Relaxed structures from a DFT study of Ir(CH2CHCH2)(CO)3 adsorbed on Ir(211)

They can include metastable forms and reference structures, such as a clean host or a free molecule. Learned potentials proposed many of the starting structures, and made any amorphous part.

A slab (C6H5Ir121O3), relaxed in rev-vdW-DF2 with the first 60 atoms held:
135
Lattice="13.643 0 0 -2.7286 13.3674 0 0 0 27.5" pbc="T T F"
Ir 6.822 0 6
Ir -0.273 1.337 6
Ir 6.276 2.674 6
Ir -0.819 4.01 6
Ir 5.73 5.347 6
Ir -1.364 6.684 6
Ir 5.184 8.02 6
Ir -1.91 9.357 6
Ir 4.639 10.694 6
Ir -2.456 12.031 6
Ir 2.183 0.446 6.788
Ir 8.732 1.782 6.788
Ir 1.637 3.119 6.788
Ir 8.186 4.456 6.788
Ir 1.091 5.792 6.788
Ir 7.64 7.129 6.788
Ir 0.546 8.466 6.788
Ir 7.094 9.803 6.788
Ir 0 11.139 6.788
Ir 6.549 12.476 6.788
Ir 11.187 0.891 7.575
Ir 4.093 2.228 7.575
Ir 10.642 3.565 7.575
Ir 3.547 4.901 7.575
Ir 10.096 6.238 7.575
Ir 3.002 7.575 7.575
Ir 9.55 8.912 7.575
Ir 2.456 10.248 7.575
Ir 9.004 11.585 7.575
Ir 1.91 12.922 7.575
Ir 0 0 8.363
Ir 6.549 1.337 8.363
Ir -0.546 2.674 8.363
Ir 6.003 4.01 8.363
Ir -1.091 5.347 8.363
Ir 5.457 6.684 8.363
Ir -1.637 8.02 8.363
Ir 4.912 9.357 8.363
Ir -2.183 10.694 8.363
Ir 4.366 12.031 8.363
Ir 9.004 0.446 9.151
Ir 1.91 1.782 9.151
Ir 8.459 3.119 9.151
Ir 1.364 4.456 9.151
Ir 7.913 5.792 9.151
Ir 0.819 7.129 9.151
Ir 7.367 8.466 9.151
Ir 0.273 9.803 9.151
Ir 6.822 11.139 9.151
Ir -0.273 12.476 9.151
Ir 4.366 0.891 9.938
Ir 10.914 2.228 9.938
Ir 3.82 3.565 9.938
Ir 10.369 4.901 9.938
Ir 3.274 6.238 9.938
Ir 9.823 7.575 9.938
Ir 2.729 8.912 9.938
Ir 9.277 10.248 9.938
Ir 2.183 11.585 9.938
Ir 8.732 12.922 9.938
Ir 13.349 1.334 10.718
Ir 6.247 2.666 10.713
Ir 12.803 4.006 10.717
Ir 5.7 5.344 10.718
Ir 12.256 6.68 10.72
Ir 5.158 8.016 10.713
Ir 11.712 9.353 10.721
Ir 4.61 10.689 10.717
Ir 11.167 12.026 10.72
Ir 4.076 13.363 10.714
Ir 2.158 0.421 11.488
Ir 8.695 1.777 11.456
Ir 1.608 3.109 11.459
Ir 8.143 4.446 11.456
Ir 1.061 5.786 11.455
Ir 7.6 7.119 11.456
Ir 0.521 8.467 11.459
Ir 7.055 9.796 11.456
Ir -0.033 11.155 11.492
Ir 6.51 12.469 11.457
Ir 11.189 0.893 12.262
Ir 4.099 2.219 12.254
Ir 10.649 3.566 12.261
Ir 3.56 4.9 12.276
Ir 10.098 6.238 12.257
Ir 3.011 7.576 12.258
Ir 9.551 8.911 12.258
Ir 2.451 10.277 12.279
Ir 9.003 11.585 12.259
Ir 1.922 12.931 12.295
Ir 13.613 0.011 13.097
Ir 6.55 1.34 13.124
Ir 13.093 2.678 13.143
Ir 5.995 4.008 13.123
Ir 12.54 5.34 13.134
Ir 5.453 6.684 13.141
Ir 4.917 9.354 13.114
Ir 11.438 10.675 13.118
Ir 4.364 12.038 13.131
Ir 12 8.012 13.153
Ir 8.986 0.443 13.78
Ir 1.875 1.8 13.772
Ir 8.447 3.118 13.781
Ir 1.351 4.458 13.789
Ir 7.892 5.788 13.781
Ir 0.777 7.111 13.777
Ir 7.349 8.46 13.779
Ir 0.236 9.761 13.772
Ir 6.807 11.137 13.782
Ir -0.386 12.455 13.957
Ir 10.815 2.209 14.506
Ir 3.709 3.53 14.549
Ir 10.266 4.882 14.504
Ir 3.168 6.243 14.504
Ir 9.722 7.553 14.5
Ir 2.658 8.873 14.541
Ir 9.172 10.223 14.503
Ir 8.627 12.904 14.509
Ir 4.313 0.952 14.575
Ir 2.155 11.51 14.599
C 3.267 10.295 15.846
C -1.118 12.44 15.824
H 6.165 1.631 16.277
C 4.589 3.123 16.43
O -2.13 12.438 16.44
C 5.086 1.719 16.475
H 5.386 3.876 16.528
Ir 0.806 12.674 16.471
O 3.898 10.433 16.833
H 3.762 3.32 17.133
C 4.597 0.783 17.522
C 0.763 11.407 17.846
H 5.398 0.297 18.095
H 3.842 1.216 18.202
O 0.799 10.575 18.648

A slab (C6H5Ir121O3), relaxed in rev-vdW-DF2 with the first 60 atoms held:
135
Lattice="13.643 0 0 -2.7286 13.3674 0 0 0 27.5" pbc="T T F"
Ir 6.822 0 6
Ir -0.273 1.337 6
Ir 6.276 2.674 6
Ir -0.819 4.01 6
Ir 5.73 5.347 6
Ir -1.364 6.684 6
Ir 5.184 8.02 6
Ir -1.91 9.357 6
Ir 4.639 10.694 6
Ir -2.456 12.031 6
Ir 2.183 0.446 6.788
Ir 8.732 1.782 6.788
Ir 1.637 3.119 6.788
Ir 8.186 4.456 6.788
Ir 1.091 5.792 6.788
Ir 7.64 7.129 6.788
Ir 0.546 8.466 6.788
Ir 7.094 9.803 6.788
Ir 0 11.139 6.788
Ir 6.549 12.476 6.788
Ir 11.187 0.891 7.575
Ir 4.093 2.228 7.575
Ir 10.642 3.565 7.575
Ir 3.547 4.901 7.575
Ir 10.096 6.238 7.575
Ir 3.002 7.575 7.575
Ir 9.55 8.912 7.575
Ir 2.456 10.248 7.575
Ir 9.004 11.585 7.575
Ir 1.91 12.922 7.575
Ir 0 0 8.363
Ir 6.549 1.337 8.363
Ir -0.546 2.674 8.363
Ir 6.003 4.01 8.363
Ir -1.091 5.347 8.363
Ir 5.457 6.684 8.363
Ir -1.637 8.02 8.363
Ir 4.912 9.357 8.363
Ir -2.183 10.694 8.363
Ir 4.366 12.031 8.363
Ir 9.004 0.446 9.151
Ir 1.91 1.782 9.151
Ir 8.459 3.119 9.151
Ir 1.364 4.456 9.151
Ir 7.913 5.792 9.151
Ir 0.819 7.129 9.151
Ir 7.367 8.466 9.151
Ir 0.273 9.803 9.151
Ir 6.822 11.139 9.151
Ir -0.273 12.476 9.151
Ir 4.366 0.891 9.938
Ir 10.914 2.228 9.938
Ir 3.82 3.565 9.938
Ir 10.369 4.901 9.938
Ir 3.274 6.238 9.938
Ir 9.823 7.575 9.938
Ir 2.729 8.912 9.938
Ir 9.277 10.248 9.938
Ir 2.183 11.585 9.938
Ir 8.732 12.922 9.938
Ir 13.349 1.333 10.716
Ir 6.246 2.665 10.715
Ir 12.806 4.007 10.716
Ir 5.714 5.346 10.71
Ir 12.262 6.677 10.716
Ir 5.16 8.018 10.713
Ir 11.712 9.355 10.71
Ir 4.609 10.688 10.716
Ir 11.167 12.029 10.716
Ir 4.065 13.361 10.717
Ir 7.614 7.126 11.447
Ir 2.152 0.448 11.455
Ir 8.694 1.773 11.453
Ir 1.603 3.135 11.494
Ir 8.147 4.446 11.454
Ir 1.056 5.792 11.518
Ir 0.523 8.441 11.491
Ir 7.051 9.797 11.456
Ir -0.032 11.13 11.456
Ir 6.51 12.467 11.454
Ir 11.191 0.89 12.261
Ir 4.083 2.262 12.282
Ir 10.64 3.562 12.261
Ir 3.54 4.912 12.275
Ir 10.097 6.24 12.261
Ir 3.002 7.549 12.291
Ir 9.556 8.915 12.261
Ir 2.466 10.236 12.264
Ir 9.011 11.587 12.26
Ir 1.916 12.932 12.258
Ir 6.547 1.338 13.137
Ir 13.078 2.65 13.098
Ir 6.006 4.013 13.121
Ir 12.505 5.33 13.088
Ir 5.469 6.692 13.079
Ir 11.968 8.043 13.063
Ir 4.909 9.36 13.145
Ir 11.451 10.7 13.139
Ir 4.361 12.031 13.142
Ir 10.911 13.362 13.144
Ir 8.982 0.442 13.778
Ir 1.89 1.759 13.779
Ir 8.436 3.112 13.778
Ir 7.894 5.792 13.773
Ir 7.353 8.466 13.774
Ir 0.262 9.823 13.778
Ir 6.802 11.137 13.78
Ir -0.291 12.471 13.776
Ir 1.288 4.391 13.957
Ir 0.69 7.16 13.989
Ir 4.273 0.853 14.499
Ir 10.806 2.205 14.508
Ir 10.254 4.876 14.505
Ir 9.71 7.556 14.512
Ir 2.644 8.939 14.518
Ir 9.176 10.232 14.505
Ir 2.094 11.578 14.5
Ir 8.627 12.901 14.503
Ir 3.812 3.469 14.565
Ir 3.296 6.273 14.575
C -0.312 7.182 15.708
C 0.495 4.176 15.812
H 5.712 6.099 15.871
H 4.567 3.967 16.18
C 4.676 6.169 16.21
C 3.915 4.953 16.348
Ir 1.305 5.954 16.349
O -1.269 7.608 16.254
O -0.137 3.386 16.427
H 4.488 6.966 16.937
C 2.852 4.839 17.359
H 2.507 3.815 17.544
C 0.622 6.223 18.076
H 3.118 5.336 18.302
O 0.221 6.412 19.141

A slab (C6H5Ir121O3), relaxed in rev-vdW-DF2 with the first 60 atoms held:
135
Lattice="13.643 0 0 -2.7286 13.3674 0 0 0 27.5" pbc="T T F"
Ir 6.822 0 6
Ir -0.273 1.337 6
Ir 6.276 2.674 6
Ir -0.819 4.01 6
Ir 5.73 5.347 6
Ir -1.364 6.684 6
Ir 5.184 8.02 6
Ir -1.91 9.357 6
Ir 4.639 10.694 6
Ir -2.456 12.031 6
Ir 2.183 0.446 6.788
Ir 8.732 1.782 6.788
Ir 1.637 3.119 6.788
Ir 8.186 4.456 6.788
Ir 1.091 5.792 6.788
Ir 7.64 7.129 6.788
Ir 0.546 8.466 6.788
Ir 7.094 9.803 6.788
Ir 0 11.139 6.788
Ir 6.549 12.476 6.788
Ir 11.187 0.891 7.575
Ir 4.093 2.228 7.575
Ir 10.642 3.565 7.575
Ir 3.547 4.901 7.575
Ir 10.096 6.238 7.575
Ir 3.002 7.575 7.575
Ir 9.55 8.912 7.575
Ir 2.456 10.248 7.575
Ir 9.004 11.585 7.575
Ir 1.91 12.922 7.575
Ir 0 0 8.363
Ir 6.549 1.337 8.363
Ir -0.546 2.674 8.363
Ir 6.003 4.01 8.363
Ir -1.091 5.347 8.363
Ir 5.457 6.684 8.363
Ir -1.637 8.02 8.363
Ir 4.912 9.357 8.363
Ir -2.183 10.694 8.363
Ir 4.366 12.031 8.363
Ir 9.004 0.446 9.151
Ir 1.91 1.782 9.151
Ir 8.459 3.119 9.151
Ir 1.364 4.456 9.151
Ir 7.913 5.792 9.151
Ir 0.819 7.129 9.151
Ir 7.367 8.466 9.151
Ir 0.273 9.803 9.151
Ir 6.822 11.139 9.151
Ir -0.273 12.476 9.151
Ir 4.366 0.891 9.938
Ir 10.914 2.228 9.938
Ir 3.82 3.565 9.938
Ir 10.369 4.901 9.938
Ir 3.274 6.238 9.938
Ir 9.823 7.575 9.938
Ir 2.729 8.912 9.938
Ir 9.277 10.248 9.938
Ir 2.183 11.585 9.938
Ir 8.732 12.922 9.938
Ir 6.797 -0.001 10.716
Ir 13.342 1.338 10.719
Ir 6.258 2.674 10.718
Ir 12.799 4.013 10.71
Ir 5.719 5.34 10.711
Ir 12.251 6.681 10.719
Ir 5.163 8.014 10.711
Ir 11.705 9.35 10.71
Ir 4.616 10.692 10.718
Ir 11.162 12.032 10.72
Ir 2.144 0.447 11.476
Ir 8.703 1.777 11.462
Ir 1.595 3.122 11.502
Ir 8.161 4.446 11.463
Ir 1.062 5.78 11.474
Ir 7.609 7.12 11.459
Ir 0.51 8.456 11.454
Ir 7.064 9.799 11.456
Ir -0.037 11.133 11.456
Ir 6.519 12.475 11.456
Ir 3.006 7.571 12.245
Ir 2.459 10.249 12.248
Ir 11.178 0.871 12.295
Ir 4.052 2.228 12.273
Ir 10.64 3.567 12.294
Ir 3.531 4.892 12.251
Ir 10.103 6.236 12.284
Ir 9.558 8.911 12.291
Ir 9.011 11.581 12.262
Ir 1.916 12.928 12.251
Ir 6.546 1.338 13.143
Ir 13.078 2.719 13.096
Ir 12.531 5.366 13.08
Ir 5.445 6.679 13.14
Ir -1.632 8.029 13.142
Ir 4.897 9.348 13.134
Ir -2.177 10.694 13.118
Ir 4.365 12.03 13.145
Ir -2.708 13.323 13.093
Ir 5.977 4.008 13.15
Ir 8.969 0.44 13.783
Ir 8.414 3.11 13.777
Ir 7.865 5.786 13.775
Ir 0.808 7.163 13.775
Ir 7.322 8.458 13.773
Ir 0.264 9.798 13.782
Ir 6.775 11.129 13.759
Ir -0.248 12.449 13.787
Ir 1.896 1.764 14.02
Ir 1.318 4.493 14.021
Ir 4.339 0.843 14.503
Ir 10.829 2.193 14.536
Ir 3.796 3.573 14.509
Ir 3.232 6.278 14.5
Ir 9.696 7.576 14.505
Ir 2.652 8.907 14.496
Ir 9.159 10.191 14.539
Ir 2.117 11.556 14.499
Ir 10.279 4.893 14.604
Ir 8.639 12.883 14.63
Ir 13.238 1.263 15.259
C 0.707 4.566 15.764
C 1.438 1.509 16.037
C 9.291 11.522 16.42
C 10.429 4.915 16.453
H 10.37 11.371 16.559
H 8.644 10.717 16.815
C 8.831 12.867 16.768
O 0.314 4.619 16.851
C 12.558 0.532 17.138
O 2.025 1.521 17.061
H 7.814 12.969 17.165
O 10.538 4.923 17.608
H 13.435 0.134 17.667
H 12.126 1.381 17.69

A slab (C6H5Ir121O3), relaxed in rev-vdW-DF2 with the first 60 atoms held:
135
Lattice="13.643 0 0 -2.7286 13.3674 0 0 0 27.5" pbc="T T F"
Ir 6.822 0 6
Ir -0.273 1.337 6
Ir 6.276 2.674 6
Ir -0.819 4.01 6
Ir 5.73 5.347 6
Ir -1.364 6.684 6
Ir 5.184 8.02 6
Ir -1.91 9.357 6
Ir 4.639 10.694 6
Ir -2.456 12.031 6
Ir 2.183 0.446 6.788
Ir 8.732 1.782 6.788
Ir 1.637 3.119 6.788
Ir 8.186 4.456 6.788
Ir 1.091 5.792 6.788
Ir 7.64 7.129 6.788
Ir 0.546 8.466 6.788
Ir 7.094 9.803 6.788
Ir 0 11.139 6.788
Ir 6.549 12.476 6.788
Ir 11.187 0.891 7.575
Ir 4.093 2.228 7.575
Ir 10.642 3.565 7.575
Ir 3.547 4.901 7.575
Ir 10.096 6.238 7.575
Ir 3.002 7.575 7.575
Ir 9.55 8.912 7.575
Ir 2.456 10.248 7.575
Ir 9.004 11.585 7.575
Ir 1.91 12.922 7.575
Ir 0 0 8.363
Ir 6.549 1.337 8.363
Ir -0.546 2.674 8.363
Ir 6.003 4.01 8.363
Ir -1.091 5.347 8.363
Ir 5.457 6.684 8.363
Ir -1.637 8.02 8.363
Ir 4.912 9.357 8.363
Ir -2.183 10.694 8.363
Ir 4.366 12.031 8.363
Ir 9.004 0.446 9.151
Ir 1.91 1.782 9.151
Ir 8.459 3.119 9.151
Ir 1.364 4.456 9.151
Ir 7.913 5.792 9.151
Ir 0.819 7.129 9.151
Ir 7.367 8.466 9.151
Ir 0.273 9.803 9.151
Ir 6.822 11.139 9.151
Ir -0.273 12.476 9.151
Ir 4.366 0.891 9.938
Ir 10.914 2.228 9.938
Ir 3.82 3.565 9.938
Ir 10.369 4.901 9.938
Ir 3.274 6.238 9.938
Ir 9.823 7.575 9.938
Ir 2.729 8.912 9.938
Ir 9.277 10.248 9.938
Ir 2.183 11.585 9.938
Ir 8.732 12.922 9.938
Ir 13.351 1.339 10.718
Ir 6.25 2.667 10.717
Ir 12.807 4.004 10.72
Ir 5.713 5.341 10.707
Ir 12.258 6.677 10.717
Ir 5.152 8.019 10.708
Ir 11.712 9.351 10.715
Ir 4.611 10.691 10.718
Ir 11.167 12.027 10.711
Ir 4.064 13.365 10.719
Ir 2.149 0.459 11.485
Ir 8.691 1.773 11.456
Ir 1.605 3.112 11.515
Ir 8.158 4.45 11.451
Ir 1.065 5.763 11.491
Ir 7.601 7.123 11.455
Ir 0.518 8.452 11.451
Ir 7.053 9.794 11.453
Ir -0.031 11.135 11.451
Ir 6.51 12.469 11.453
Ir 11.185 0.891 12.262
Ir 4.07 2.259 12.314
Ir 10.641 3.565 12.263
Ir 3.547 4.887 12.282
Ir 10.104 6.242 12.259
Ir 3.006 7.539 12.278
Ir 9.557 8.913 12.259
Ir 2.464 10.242 12.255
Ir 9.007 11.583 12.258
Ir 1.911 12.943 12.265
Ir 13.057 2.673 13.098
Ir 6.021 4.011 13.093
Ir 12.526 5.359 13.11
Ir 5.466 6.69 13.093
Ir 12 8.025 13.143
Ir 4.911 9.357 13.136
Ir 11.453 10.685 13.138
Ir 4.359 12.03 13.14
Ir 10.883 13.335 13.073
Ir 6.541 1.341 13.151
Ir 8.978 0.44 13.78
Ir 8.439 3.118 13.781
Ir 7.901 5.792 13.777
Ir 0.787 7.149 13.771
Ir 7.354 8.463 13.779
Ir 0.256 9.798 13.774
Ir 6.798 11.132 13.776
Ir -0.275 12.437 13.766
Ir 1.286 4.496 13.931
Ir 1.823 1.698 13.957
Ir 4.311 0.817 14.52
Ir 10.802 2.202 14.508
Ir 10.264 4.88 14.508
Ir 9.725 7.557 14.504
Ir 2.631 8.905 14.496
Ir 9.174 10.229 14.503
Ir 2.102 11.552 14.499
Ir 8.615 12.897 14.506
Ir 3.838 3.538 14.619
Ir 3.25 6.336 14.555
C 1.127 1.116 15.72
C 0.616 4.541 15.813
H 5.606 5.421 15.786
C 4.578 5.117 15.997
O 0.639 0.226 16.324
Ir 1.839 2.973 16.394
H 3.931 5.988 16.395
O -0.137 5.156 16.489
C 4.395 3.911 16.765
H 5.282 3.284 16.909
C 3.293 3.766 17.717
C 0.784 2.704 17.919
H 2.911 4.716 18.116
H 3.488 3.05 18.523
O 0.14 2.55 18.862

A slab (C6H5Ir121O3), relaxed in rev-vdW-DF2 with the first 60 atoms held:
135
Lattice="13.643 0 0 -2.7286 13.3674 0 0 0 27.5" pbc="T T F"
Ir 6.822 0 6
Ir -0.273 1.337 6
Ir 6.276 2.674 6
Ir -0.819 4.01 6
Ir 5.73 5.347 6
Ir -1.364 6.684 6
Ir 5.184 8.02 6
Ir -1.91 9.357 6
Ir 4.639 10.694 6
Ir -2.456 12.031 6
Ir 2.183 0.446 6.788
Ir 8.732 1.782 6.788
Ir 1.637 3.119 6.788
Ir 8.186 4.456 6.788
Ir 1.091 5.792 6.788
Ir 7.64 7.129 6.788
Ir 0.546 8.466 6.788
Ir 7.094 9.803 6.788
Ir 0 11.139 6.788
Ir 6.549 12.476 6.788
Ir 11.187 0.891 7.575
Ir 4.093 2.228 7.575
Ir 10.642 3.565 7.575
Ir 3.547 4.901 7.575
Ir 10.096 6.238 7.575
Ir 3.002 7.575 7.575
Ir 9.55 8.912 7.575
Ir 2.456 10.248 7.575
Ir 9.004 11.585 7.575
Ir 1.91 12.922 7.575
Ir 0 0 8.363
Ir 6.549 1.337 8.363
Ir -0.546 2.674 8.363
Ir 6.003 4.01 8.363
Ir -1.091 5.347 8.363
Ir 5.457 6.684 8.363
Ir -1.637 8.02 8.363
Ir 4.912 9.357 8.363
Ir -2.183 10.694 8.363
Ir 4.366 12.031 8.363
Ir 9.004 0.446 9.151
Ir 1.91 1.782 9.151
Ir 8.459 3.119 9.151
Ir 1.364 4.456 9.151
Ir 7.913 5.792 9.151
Ir 0.819 7.129 9.151
Ir 7.367 8.466 9.151
Ir 0.273 9.803 9.151
Ir 6.822 11.139 9.151
Ir -0.273 12.476 9.151
Ir 4.366 0.891 9.938
Ir 10.914 2.228 9.938
Ir 3.82 3.565 9.938
Ir 10.369 4.901 9.938
Ir 3.274 6.238 9.938
Ir 9.823 7.575 9.938
Ir 2.729 8.912 9.938
Ir 9.277 10.248 9.938
Ir 2.183 11.585 9.938
Ir 8.732 12.922 9.938
Ir 6.804 0 10.715
Ir 13.354 1.335 10.719
Ir 6.255 2.667 10.715
Ir 12.797 4.002 10.721
Ir 5.706 5.339 10.716
Ir 12.252 6.677 10.722
Ir 5.162 8.017 10.716
Ir 11.706 9.358 10.722
Ir 4.616 10.693 10.715
Ir 11.164 12.025 10.726
Ir 2.146 0.441 11.492
Ir 8.705 1.774 11.453
Ir 1.608 3.097 11.489
Ir 8.152 4.447 11.453
Ir 1.053 5.778 11.457
Ir 7.605 7.123 11.454
Ir 0.508 8.458 11.451
Ir 7.065 9.804 11.456
Ir -0.035 11.142 11.48
Ir 6.517 12.47 11.455
Ir 2.456 10.25 12.246
Ir 11.185 0.888 12.268
Ir 4.067 2.216 12.254
Ir 10.645 3.539 12.296
Ir 3.546 4.895 12.251
Ir 10.104 6.226 12.266
Ir 3.008 7.573 12.252
Ir 9.55 8.924 12.271
Ir 9 11.612 12.302
Ir 1.891 12.923 12.253
Ir 13.611 0.015 13.047
Ir 13.081 2.691 13.103
Ir 5.988 4.009 13.143
Ir 12.548 5.348 13.143
Ir 5.448 6.685 13.136
Ir 12.001 8.012 13.145
Ir 4.906 9.357 13.13
Ir 11.451 10.666 13.118
Ir 4.362 12.033 13.15
Ir 6.533 1.339 13.15
Ir 8.954 0.441 13.755
Ir 8.398 3.123 13.767
Ir 1.352 4.455 13.787
Ir 7.883 5.797 13.774
Ir 0.803 7.119 13.777
Ir 7.343 8.463 13.78
Ir 0.265 9.772 13.772
Ir 6.795 11.127 13.78
Ir -0.276 12.413 13.983
Ir 1.854 1.791 14.061
Ir 4.369 0.89 14.496
Ir 3.764 3.593 14.502
Ir 10.241 4.892 14.504
Ir 3.184 6.228 14.497
Ir 9.714 7.55 14.502
Ir 2.648 8.877 14.495
Ir 9.171 10.204 14.515
Ir 2.179 11.521 14.496
Ir 10.786 2.277 14.556
Ir 8.65 12.888 14.629
Ir -2.278 13.32 15.724
C -0.377 12.316 15.929
C 1.69 1.658 16.033
C 11.366 0.986 16.283
H 10.614 1.936 16.342
H 13.042 2.302 16.5
C 7.929 13.139 16.625
H 6.837 13.175 16.67
C 12.737 1.285 16.771
O 0.179 11.952 16.907
O 2.026 2.197 17.03
C 10.944 12.186 17.137
H 8.381 12.452 17.345
H 12.851 1.149 17.857
O 10.703 11.468 18.01
